Relaxed structures: Pm-3m BaSnO3(100) on P42/nmc HfO2(001)

4 cells of BaSnO3(100) on 5 of HfO2(001), with [001] along [120]; the film is strained by −3.4% and −3.4% in the plane and +2.5% along its normal. The learned potential PET-MAD placed the film on the substrate, for up to three pairs of terminations. DFT then relaxed up to 6 Å on each side of the interface, with the rest of the substrate held and the rest of the film rigid, and the same atoms of each slab alone.

The interface (20 Ba, 35 Hf, 130 O and 20 Sn atoms), relaxed in r2SCAN+rVV10:
205
Lattice="3.5642 7.1284 0 -7.1284 3.5642 0 0 0 51.84" pbc="T T F"
O -5.373 3.572 6.688
O -1.809 3.572 6.688
O 1.755 3.572 6.688
O -1.809 7.136 6.688
O 1.755 7.136 6.688
Hf -1.805 1.789 7.632
Hf -5.369 5.354 7.632
Hf -1.805 5.354 7.632
Hf 1.76 5.354 7.632
Hf -1.805 8.918 7.632
O -0.022 1.791 8.566
O -3.586 5.355 8.566
O -0.022 5.355 8.566
O -3.586 8.92 8.566
O -0.022 8.92 8.566
O -5.367 3.571 9.297
O -1.803 3.571 9.297
O 1.761 3.571 9.297
O -1.803 7.135 9.297
O 1.761 7.135 9.297
Hf -3.588 3.565 10.271
Hf -0.024 3.565 10.271
Hf -3.588 7.129 10.271
Hf -0.024 7.129 10.271
Hf 3.541 7.129 10.271
O -0.004 1.783 11.269
O -3.569 5.347 11.269
O -0.004 5.347 11.269
O -3.569 8.911 11.269
O -0.004 8.911 11.269
O -5.345 3.564 11.867
O -1.78 3.564 11.867
O -5.345 7.129 11.867
O -1.78 7.129 11.867
O 1.784 7.129 11.867
Hf -1.782 1.782 12.88
Hf -5.346 5.346 12.88
Hf -1.782 5.346 12.88
Hf 1.782 5.346 12.88
Hf -1.782 8.911 12.88
O -3.564 1.782 13.919
O 0 1.782 13.919
O -3.564 5.346 13.919
O 0 5.346 13.919
O -3.564 8.911 13.919
O -5.346 3.564 14.418
O -1.782 3.564 14.418
O 1.782 3.564 14.418
O -1.782 7.128 14.418
O 1.782 7.128 14.418
Hf 0 0 15.457
Hf -3.564 3.564 15.457
Hf 0 3.564 15.457
Hf -3.564 7.128 15.457
Hf 0 7.128 15.457
O -3.564 1.782 16.495
O 0 1.782 16.495
O -3.564 5.346 16.495
O 0 5.346 16.495
O -3.564 8.911 16.495
O -5.346 3.564 16.994
O -1.782 3.564 16.994
O 1.782 3.564 16.994
O -1.782 7.128 16.994
O 1.782 7.128 16.994
Hf -1.782 1.782 18.033
Hf -5.346 5.346 18.033
Hf -1.782 5.346 18.033
Hf 1.782 5.346 18.033
Hf -1.782 8.911 18.033
O 0.008 2.032 18.968
O 0.002 5.406 19.037
O -3.589 1.844 19.06
O -3.56 5.339 19.096
O -3.556 8.981 19.112
O -1.808 7.157 19.516
O -1.794 3.645 19.598
O -5.391 3.654 19.642
O -5.268 7.177 19.64
O 1.835 7.239 19.641
Hf -3.57 3.574 20.582
Hf 0.024 3.593 20.592
Hf -0.04 7.099 20.552
Hf -3.505 7.024 20.668
Hf -3.588 10.483 20.745
O 0.011 1.749 21.509
O 0.496 5.404 21.471
O -3.38 1.781 21.6
O -3.663 5.293 21.744
O -3.579 8.7 21.797
O -1.564 6.91 22.023
O -5.4 3.319 22.226
O -1.631 3.764 22.169
O 1.708 3.475 22.363
O 2.177 7.118 22.495
Hf -5.552 5.184 22.999
Hf -1.754 1.927 23.138
Hf 1.737 5.299 23.185
Hf -1.475 8.622 23.224
Hf -2.04 5.241 23.578
O -0.062 5.563 24.119
O 0.219 8.371 24.059
O 0.01 1.809 24.212
O -2.61 7.211 24.186
O -4.069 4.825 24.276
O -1.976 3.462 24.774
O 2.43 5.192 25.224
O -1.868 9.608 25.424
Sn -0.774 2.445 26.116
Sn -4.596 4.274 26.149
Sn 0.698 6.082 26.09
Sn -2.825 7.803 26.108
O 1.723 7.843 26.333
O -1.029 6.955 26.524
O 0.021 4.231 26.552
O -3.636 6.011 26.603
O -6.266 5.088 26.71
O -4.334 3.909 28.161
O -2.895 8.109 28.175
O -1.149 2.539 28.291
Ba -1.816 5.147 28.31
O 0.964 5.997 28.306
Ba -0.044 8.594 28.3
Ba -5.428 6.951 28.355
Ba 3.424 6.988 28.35
O -6.292 5.145 30.295
O -3.625 6.023 30.31
O -0.98 6.93 30.315
Sn -0.98 2.481 30.382
Sn -4.513 4.228 30.38
Sn 0.824 6.026 30.396
Sn -2.76 7.832 30.382
O 1.717 7.812 30.444
O -1.868 9.602 30.435
O -2.754 3.362 30.516
O -0.078 4.253 30.454
O -4.532 8.687 30.508
O -0.967 2.469 32.498
O -4.531 4.251 32.498
Ba -1.858 5.142 32.498
O 0.816 6.033 32.498
Ba -5.422 6.924 32.498
O -2.749 7.815 32.498
Ba -0.076 8.706 32.498
Ba -3.64 10.488 32.498
Sn -0.967 2.469 34.611
O -2.749 3.36 34.611
Sn -4.531 4.251 34.611
O -0.076 4.251 34.611
O -6.313 5.142 34.611
O -3.64 6.033 34.611
Sn 0.816 6.033 34.611
O -0.967 6.924 34.611
Sn -2.749 7.815 34.611
O 1.707 7.815 34.611
O -4.531 8.706 34.611
O -1.858 9.597 34.611
O -0.967 2.469 36.723
O -4.531 4.251 36.723
Ba -1.858 5.142 36.723
O 0.816 6.033 36.723
Ba -5.422 6.924 36.723
O -2.749 7.815 36.723
Ba -0.076 8.706 36.723
Ba -3.64 10.488 36.723
Sn -0.967 2.469 38.835
O -2.749 3.36 38.835
Sn -4.531 4.251 38.835
O -0.076 4.251 38.835
O -6.313 5.142 38.835
O -3.64 6.033 38.835
Sn 0.816 6.033 38.835
O -0.967 6.924 38.835
Sn -2.749 7.815 38.835
O 1.707 7.815 38.835
O -4.531 8.706 38.835
O -1.858 9.597 38.835
O -0.967 2.469 40.942
O -4.531 4.252 40.942
Ba -1.859 5.142 40.922
O 0.815 6.034 40.942
Ba -5.423 6.924 40.922
O -2.749 7.816 40.942
Ba -0.077 8.706 40.922
Ba -3.641 10.488 40.922
O -2.749 3.358 43.044
O -0.074 4.25 43.044
O -6.314 5.14 43.044
O -3.639 6.032 43.044
O -0.967 6.922 43.044
O 1.708 7.814 43.044
O -4.531 8.704 43.044
O -1.856 9.596 43.044
Sn -0.966 2.469 43.061
Sn -4.531 4.251 43.061
Sn 0.816 6.033 43.061
Sn -2.749 7.815 43.061
O -0.966 2.468 45.141
O -4.531 4.25 45.141
Ba -1.857 5.144 45.068
O 0.816 6.032 45.141
Ba -5.421 6.927 45.068
O -2.748 7.814 45.141
Ba -0.075 8.709 45.068
Ba -3.639 10.491 45.068

The strained slab of Pm-3m BaSnO3(100) alone (20 Ba, 60 O and 20 Sn atoms), relaxed in r2SCAN+rVV10:
100
Lattice="3.5642 7.1284 0 -7.1284 3.5642 0 0 0 33.6" pbc="T T F"
O -2.655 3.544 7.309
O 0.113 4.153 7.308
O -6.407 4.95 7.308
O -3.827 6.123 7.31
O -1.062 6.731 7.305
O 1.518 7.905 7.308
O -4.437 8.89 7.31
O -1.67 9.499 7.308
Sn -0.967 2.465 7.376
Sn -4.531 4.247 7.376
Sn 0.815 6.03 7.376
Sn -2.749 7.812 7.376
O -0.967 2.465 9.441
O -4.532 4.247 9.441
Ba -1.858 5.139 9.398
O 0.814 6.03 9.441
Ba -5.422 6.921 9.398
O -2.748 7.812 9.441
Ba -0.076 8.703 9.399
Ba -3.64 10.485 9.399
O -2.837 3.182 11.546
O -0.251 4.335 11.546
O -6.226 5.314 11.546
O -3.465 5.942 11.546
O -0.88 7.096 11.547
O 1.881 7.725 11.546
O -4.619 8.528 11.545
O -2.033 9.681 11.546
Sn -0.967 2.466 11.556
Sn -4.531 4.248 11.556
Sn 0.815 6.03 11.556
Sn -2.749 7.812 11.556
O -0.967 2.466 13.663
O -4.532 4.248 13.663
Ba -1.859 5.139 13.663
O 0.815 6.03 13.663
Ba -5.423 6.921 13.663
O -2.75 7.812 13.663
Ba -0.076 8.703 13.663
Ba -3.641 10.486 13.663
Sn -0.967 2.466 15.776
O -2.75 3.357 15.776
Sn -4.532 4.248 15.776
O -0.076 4.248 15.776
O -6.314 5.139 15.776
O -3.641 6.03 15.776
Sn 0.815 6.03 15.776
O -0.967 6.921 15.776
Sn -2.75 7.812 15.776
O 1.706 7.812 15.776
O -4.532 8.703 15.776
O -1.859 9.595 15.776
O -0.967 2.466 17.888
O -4.532 4.248 17.888
Ba -1.859 5.139 17.888
O 0.815 6.03 17.888
Ba -5.423 6.921 17.888
O -2.75 7.812 17.888
Ba -0.076 8.703 17.888
Ba -3.641 10.486 17.888
Sn -0.967 2.466 20
O -2.75 3.357 20
Sn -4.532 4.248 20
O -0.076 4.248 20
O -6.314 5.139 20
O -3.641 6.03 20
Sn 0.815 6.03 20
O -0.967 6.921 20
Sn -2.75 7.812 20
O 1.706 7.812 20
O -4.532 8.703 20
O -1.859 9.595 20
O -0.968 2.467 22.107
O -4.532 4.249 22.107
Ba -1.86 5.139 22.087
O 0.814 6.031 22.107
Ba -5.424 6.921 22.087
O -2.75 7.813 22.107
Ba -0.078 8.704 22.087
Ba -3.642 10.486 22.087
Sn -0.967 2.466 24.226
O -2.75 3.356 24.209
Sn -4.532 4.248 24.226
O -0.075 4.248 24.209
O -6.314 5.138 24.209
O -3.639 6.03 24.209
Sn 0.815 6.03 24.226
O -0.968 6.92 24.209
Sn -2.749 7.812 24.226
O 1.707 7.812 24.209
O -4.532 8.702 24.209
O -1.857 9.594 24.209
Ba -1.858 5.142 26.233
Ba -5.422 6.924 26.233
Ba -0.076 8.706 26.233
Ba -3.64 10.488 26.233
O -0.967 2.465 26.306
O -4.531 4.247 26.306
O 0.815 6.03 26.306
O -2.749 7.812 26.306

The interface (20 Ba, 35 Hf, 130 O and 20 Sn atoms), relaxed in r2SCAN+rVV10:
205
Lattice="3.5642 7.1284 0 -7.1284 3.5642 0 0 0 53.76" pbc="T T F"
O -5.373 3.572 7.173
O -1.809 3.572 7.173
O 1.755 3.572 7.173
O -1.809 7.136 7.173
O 1.755 7.136 7.173
Hf -1.805 1.789 8.117
Hf -5.369 5.354 8.117
Hf -1.805 5.354 8.117
Hf 1.76 5.354 8.117
Hf -1.805 8.918 8.117
O -0.022 1.791 9.05
O -3.586 5.355 9.05
O -0.022 5.355 9.05
O -3.586 8.92 9.05
O -0.022 8.92 9.05
O -5.367 3.571 9.782
O -1.803 3.571 9.782
O 1.761 3.571 9.782
O -1.803 7.135 9.782
O 1.761 7.135 9.782
Hf -3.588 3.565 10.755
Hf -0.024 3.565 10.755
Hf -3.588 7.129 10.755
Hf -0.024 7.129 10.755
Hf 3.541 7.129 10.755
O -0.004 1.783 11.754
O -3.569 5.347 11.754
O -0.004 5.347 11.754
O -3.569 8.911 11.754
O -0.004 8.911 11.754
O -5.345 3.564 12.351
O -1.78 3.564 12.351
O -5.345 7.129 12.351
O -1.78 7.129 12.351
O 1.784 7.129 12.351
Hf -1.782 1.782 13.365
Hf -5.346 5.346 13.365
Hf -1.782 5.346 13.365
Hf 1.782 5.346 13.365
Hf -1.782 8.911 13.365
O -3.564 1.782 14.403
O 0 1.782 14.403
O -3.564 5.346 14.403
O 0 5.346 14.403
O -3.564 8.911 14.403
O -5.346 3.564 14.903
O -1.782 3.564 14.903
O 1.782 3.564 14.903
O -1.782 7.128 14.903
O 1.782 7.128 14.903
Hf 0 0 15.941
Hf -3.564 3.564 15.941
Hf 0 3.564 15.941
Hf -3.564 7.128 15.941
Hf 0 7.128 15.941
O -3.564 1.782 16.979
O 0 1.782 16.979
O -3.564 5.346 16.979
O 0 5.346 16.979
O -3.564 8.911 16.979
O -5.346 3.564 17.479
O -1.782 3.564 17.479
O 1.782 3.564 17.479
O -1.782 7.128 17.479
O 1.782 7.128 17.479
Hf -1.782 1.782 18.517
Hf -5.346 5.346 18.517
Hf -1.782 5.346 18.517
Hf 1.782 5.346 18.517
Hf -1.782 8.911 18.517
O -3.564 1.795 19.53
O -0.002 1.795 19.524
O -0.001 5.336 19.539
O -3.562 5.353 19.532
O -3.565 8.915 19.525
O -5.354 3.573 20.114
O -1.796 3.575 20.141
O 1.778 3.573 20.122
O -1.778 7.128 20.122
O 1.773 7.122 20.124
Hf -3.57 3.558 21.134
Hf 0.007 3.589 21.113
Hf -3.552 7.142 21.116
Hf 0.008 7.111 21.128
Hf -3.557 10.673 21.115
O -0.13 1.787 22.077
O -0.112 5.349 22.115
O -3.716 5.362 22.099
O -3.583 8.909 22.069
O -0.086 8.889 22.088
O -5.487 3.547 22.804
O 1.611 3.62 22.825
O -1.972 7.119 22.847
O -1.997 3.583 22.872
O 1.656 7.076 22.857
Hf -1.942 1.76 23.741
Hf -5.574 5.36 23.674
Hf -2.104 5.364 23.805
Hf -1.965 8.907 23.764
Hf 1.475 5.338 23.853
O -0.151 1.884 24.677
O -3.881 5.292 24.723
O -0.325 5.418 24.73
O -0.134 8.789 24.675
O -3.765 8.915 24.673
O -0.984 0.928 27.415
O -4.539 2.749 27.415
O 0.905 4.505 27.377
O -2.677 6.299 27.394
Ba -0.064 7.193 27.414
Ba -1.803 3.606 27.45
Ba -5.372 5.393 27.451
Ba -3.615 8.975 27.506
Sn -0.951 0.947 29.487
O -2.603 2.093 29.501
O 0.178 2.617 29.476
Sn -4.505 2.736 29.49
Sn 0.857 4.507 29.479
O -3.831 4.632 29.497
O -1.046 5.147 29.477
Sn -2.701 6.291 29.482
O 1.495 6.405 29.522
O -4.381 7.394 29.534
O -1.587 7.96 29.519
O -6.398 3.414 29.551
O -0.944 0.957 31.614
O -4.495 2.732 31.616
Ba -1.825 3.622 31.642
O 0.842 4.507 31.611
Ba -5.391 5.404 31.631
O -2.704 6.287 31.611
Ba -0.043 7.185 31.646
Ba -3.608 8.966 31.648
Sn -0.935 0.948 33.726
O -2.717 1.839 33.726
Sn -4.499 2.73 33.726
O -0.044 2.73 33.726
O -6.281 3.621 33.726
O -3.608 4.512 33.726
Sn 0.847 4.512 33.726
O -0.935 5.403 33.726
Sn -2.717 6.294 33.726
O 1.738 6.294 33.726
O -4.499 7.185 33.726
O -1.826 8.076 33.726
O -0.935 0.948 35.838
O -4.499 2.73 35.838
Ba -1.826 3.621 35.838
O 0.847 4.512 35.838
Ba -5.39 5.403 35.838
O -2.717 6.294 35.838
Ba -0.044 7.185 35.838
Ba -3.608 8.967 35.838
Sn -0.935 0.948 37.95
O -2.717 1.839 37.95
Sn -4.499 2.73 37.95
O -0.044 2.73 37.95
O -6.281 3.621 37.95
O -3.608 4.512 37.95
Sn 0.847 4.512 37.95
O -0.935 5.403 37.95
Sn -2.717 6.294 37.95
O 1.738 6.294 37.95
O -4.499 7.185 37.95
O -1.826 8.076 37.95
O -0.935 0.948 40.063
O -4.499 2.73 40.063
Ba -1.826 3.621 40.063
O 0.847 4.512 40.063
Ba -5.39 5.403 40.063
O -2.717 6.294 40.063
Ba -0.044 7.185 40.063
Ba -3.608 8.967 40.063
Sn -0.934 0.947 42.163
O -2.716 1.837 42.17
Sn -4.498 2.729 42.163
O -0.041 2.728 42.17
O -6.28 3.619 42.17
O -3.605 4.51 42.17
Sn 0.848 4.511 42.163
O -0.934 5.401 42.17
Sn -2.716 6.293 42.163
O 1.741 6.292 42.17
O -4.498 7.184 42.17
O -1.823 8.074 42.17
O -0.934 0.947 44.269
O -4.498 2.729 44.269
Ba -1.826 3.621 44.319
O 0.848 4.511 44.269
Ba -5.391 5.403 44.319
O -2.716 6.293 44.269
Ba -0.044 7.185 44.319
Ba -3.609 8.967 44.319
Sn -0.934 0.948 46.334
Sn -4.498 2.73 46.334
Sn 0.848 4.513 46.334
Sn -2.716 6.295 46.334
O -2.717 1.835 46.385
O -0.039 2.728 46.387
O -6.281 3.618 46.385
O -3.603 4.51 46.387
O -0.935 5.4 46.385
O 1.744 6.292 46.387
O -4.499 7.182 46.385
O -1.821 8.074 46.387

The strained slab of Pm-3m BaSnO3(100) alone (20 Ba, 60 O and 20 Sn atoms), relaxed in r2SCAN+rVV10:
100
Lattice="3.5642 7.1284 0 -7.1284 3.5642 0 0 0 32" pbc="T T F"
O -0.947 0.939 6.512
O -4.512 2.721 6.512
O 0.835 4.503 6.512
O -2.729 6.286 6.512
Ba -1.839 3.612 6.55
Ba -5.402 5.395 6.55
Ba -0.056 7.176 6.55
Ba -3.62 8.959 6.55
Sn -0.947 0.939 8.589
O -2.598 2.092 8.609
O 0.206 2.59 8.609
Sn -4.511 2.721 8.589
O -6.425 3.35 8.609
Sn 0.835 4.503 8.589
O -3.882 4.634 8.609
O -1.078 5.132 8.609
Sn -2.729 6.285 8.589
O 1.464 6.416 8.609
O -4.38 7.438 8.609
O -1.576 7.936 8.609
O -0.947 0.939 10.719
O -4.511 2.721 10.719
O 0.835 4.503 10.719
O -2.729 6.285 10.719
Ba -1.838 3.612 10.752
Ba -5.402 5.394 10.752
Ba -0.056 7.176 10.752
Ba -3.62 8.958 10.752
Sn -0.947 0.939 12.834
O -2.729 1.83 12.834
Sn -4.511 2.721 12.834
O -0.056 2.721 12.834
O -6.293 3.612 12.834
O -3.62 4.503 12.834
Sn 0.835 4.503 12.834
O -0.947 5.394 12.834
Sn -2.729 6.285 12.834
O 1.726 6.285 12.834
O -4.511 7.176 12.834
O -1.838 8.068 12.834
O -0.947 0.939 14.946
O -4.511 2.721 14.946
Ba -1.838 3.612 14.946
O 0.835 4.503 14.946
Ba -5.402 5.394 14.946
O -2.729 6.285 14.946
Ba -0.056 7.177 14.946
Ba -3.62 8.959 14.946
Sn -0.947 0.939 17.059
O -2.729 1.83 17.059
Sn -4.511 2.721 17.059
O -0.056 2.721 17.059
O -6.293 3.612 17.059
O -3.62 4.503 17.059
Sn 0.835 4.503 17.059
O -0.947 5.394 17.059
Sn -2.729 6.285 17.059
O 1.726 6.285 17.059
O -4.511 7.176 17.059
O -1.838 8.068 17.059
O -0.947 0.939 19.171
O -4.511 2.721 19.171
Ba -1.838 3.612 19.171
O 0.835 4.503 19.171
Ba -5.402 5.394 19.171
O -2.729 6.285 19.171
Ba -0.056 7.177 19.171
Ba -3.62 8.959 19.171
Sn -0.946 0.938 21.271
O -2.728 1.829 21.278
Sn -4.51 2.72 21.271
O -0.053 2.72 21.278
O -6.293 3.611 21.278
O -3.617 4.502 21.278
Sn 0.836 4.503 21.271
O -0.946 5.393 21.278
Sn -2.728 6.285 21.271
O 1.729 6.284 21.278
O -4.511 7.175 21.278
O -1.835 8.066 21.278
O -0.947 0.939 23.377
O -4.511 2.721 23.377
Ba -1.839 3.612 23.427
O 0.836 4.503 23.377
Ba -5.403 5.394 23.427
O -2.729 6.285 23.377
Ba -0.057 7.177 23.427
Ba -3.621 8.959 23.427
Sn -0.946 0.94 25.442
Sn -4.51 2.722 25.442
Sn 0.836 4.504 25.442
Sn -2.728 6.286 25.442
O -2.729 1.827 25.494
O -0.051 2.719 25.495
O -6.294 3.609 25.494
O -3.615 4.501 25.495
O -0.947 5.391 25.494
O 1.731 6.283 25.495
O -4.511 7.173 25.494
O -1.833 8.065 25.495
